Ag5FCl4 (I4/mmm)

Ag5FCl4 was modelled from Ag5FBr4 (I4/mmm; itself a randomly generated crystal) by replacing Br by Cl.

How was it computed?
Quantum ESPRESSO relaxed the cell in PBEsol, with GBRV 1.5 ultrasoft PBEsol pseudopotentials, cutoffs of 50 Ry for the orbitals and 400 Ry for the density, and Gaussian smearing of 0.02 eV. That geometry also served for LAK (VASP). A copy was also relaxed with the machine-learned potential PET-MAD-S 1.6.

Computing times, on virtual CPUs of a shared server
Method | k-points | One run
PBEsol (Quantum ESPRESSO) | 5×5×5 | 2.2 min on 4 CPUs
LAK (VASP) | 5×5×5 | not given
PET-MAD-S 1.6 | n/a | 1.4 s on 1 CPU
One run is the wall time to compute the 10-atom cell from scratch, at fixed geometry with those k-points, plus any analysis of its bands, orbitals and charges, which differs between methods.

A machine-learned potential finds that this structure, once disturbed, distorts and gains at least 8 meV per atom.

Where are the atoms?
The crystal is tetragonal (I4/mmm). Its primitive cell in fractional coordinates:
a, b, c = 6.784, 6.784, 6.784 Å; α, β, γ = 98.43°, 98.43°, 134.96°
F 0.5 0.5 0
Cl 0 0.2935 0.2935
Cl 0.2935 0 0.2935
Cl 0 0.7065 0.7065
Cl 0.7065 0 0.7065
Ag 0 0 0
Ag 0.773 0.5 0.273
Ag 0.5 0.773 0.273
Ag 0.5 0.227 0.727
Ag 0.227 0.5 0.727

What is known of its stability?
At 0 K, PET-MAD-S 1.6 finds it unstable against strain.

What does the calculation predict?
Method | Band gap (eV) | Formation energy (eV/atom) | Volume per atom (Å³)
PBEsol | 0.20 | −0.480 | 20.41
PET-MAD-S 1.6 | n/a | −0.702 | 21.47
LAK | 1.05 | n/a | n/a

The tight-binding model GFN1-xTB disagrees on the band gap, giving 1.50 eV.